Relaxed crystal structures

CsUO3Cl (P21/m), relaxed in r2SCAN+rVV10:
{"group": "P2_1/m", "cell": {"a": 7.754, "b": 4.119, "c": 8.706, "beta": 105.95}, "sites": [["Cs", "2e", 0.1488, 0.25, 0.248], ["U", "2e", 0.3779, 0.25, 0.8268], ["O", "2e", 0.1708, 0.25, 0.8889], ["O", "2e", 0.5534, 0.25, 0.0833], ["O", "2e", 0.5709, 0.25, 0.7474], ["Cl", "2e", 0.7865, 0.25, 0.4143]]}

Cs3OCl (P63/mmc), relaxed in r2SCAN+rVV10:
{"group": "P6_3/mmc", "cell": {"a": 7.59, "c": 6.939}, "sites": [["Cs", "6h", 0.1637, 0.3274, 0.25], ["O", "2a", 0, 0, 0], ["Cl", "2d", "1/3", "2/3", 0.75]]}

Cs4OCl2 (I4/mmm), relaxed in r2SCAN+rVV10:
{"group": "I4/mmm", "cell": {"a": 5.642, "c": 17.276}, "sites": [["Cs", "4c", 0, 0.5, 0], ["Cs", "4e", 0, 0, 0.1593], ["O", "2a", 0, 0, 0], ["Cl", "4e", 0, 0, 0.3638]]}

Cs4OCl2 (C2/m), relaxed in r2SCAN+rVV10:
{"group": "C2/m", "cell": {"a": 13.269, "b": 4.405, "c": 9.092, "beta": 114.29}, "sites": [["Cs", "4i", 0.6509, 0, 0.0505], ["Cs", "4i", 0.06, 0, 0.3374], ["O", "2a", 0, 0, 0], ["Cl", "4i", 0.3411, 0, 0.3342]]}

CsO3 (C2/m), relaxed in r2SCAN:
{"group": "C2/m", "cell": {"a": 11.341, "b": 5.474, "c": 5.342, "beta": 98.29}, "sites": [["Cs", "4i", 0.3602, 0, 0.7585], ["O", "8j", 0.096, 0.2059, -0.3117], ["O", "4i", 0.0779, 0, -0.1852]]}
